Relaxed point defects in Ag2SnTe3 (Imm2)

Each is one defect in a periodic cell, named by the atoms that it adds and removes. Nearby atoms may have rearranged, and its site needn't be the most stable one. Unless it was free, the lattice is the bulk crystal's, which may come from another functional.

One Sn vacancy (Ag16Sn7Te24), relaxed in r2SCAN+rVV10:
47
Lattice="9.1176 0 -6.4142 0 0 -12.8285 0 13.5088 -25.657" pbc="T T T"
Te 9.116 11.222 -36.765
Te 4.492 11.256 -36.787
Ag 6.783 11.403 -35.291
Ag 2.227 11.245 -35.192
Te 6.798 9.143 -33.618
Ag 9.116 9.762 -32.258
Ag 4.593 9.021 -31.973
Te 9.116 7.261 -30.448
Te 4.623 11.256 -30.373
Te 9.116 11.754 -30.305
Ag 2.333 11.403 -28.877
Ag 6.888 11.245 -28.778
Sn 6.841 6.751 -28.726
Te 6.783 9.025 -27.152
Te 2.317 9.143 -27.204
Ag 9.116 9.082 -25.704
Ag 9.116 4.484 -25.627
Ag 4.522 9.021 -25.558
Te 4.615 6.686 -24.025
Te 9.116 6.79 -24.017
Sn 2.275 6.751 -22.311
Sn 6.856 6.771 -22.218
Te 2.155 4.328 -20.978
Te 6.829 4.436 -20.743
Te 2.332 9.025 -20.738
Ag 9.116 5.254 -19.466
Ag 4.408 4.408 -19.38
Te 9.116 1.041 -17.905
Te 4.647 2.305 -17.578
Te 4.501 6.686 -17.61
Ag 7.139 2.101 -16.304
Ag 2.378 2.154 -16
Sn 2.26 6.771 -15.804
Te 6.961 4.328 -14.563
Te 2.233 0.008 -14.292
Te 6.866 0.052 -14.327
Te 2.286 4.436 -14.329
Ag 4.708 4.408 -12.966
Sn 4.486 0.018 -12.722
Sn 9.116 0.05 -12.567
Te 4.469 2.305 -11.164
Te 9.116 2.343 -11.04
Ag 1.976 2.101 -9.89
Ag 6.737 2.154 -9.586
Te 6.882 0.008 -7.877
Te 2.249 0.052 -7.912
Sn 4.629 0.018 -6.307
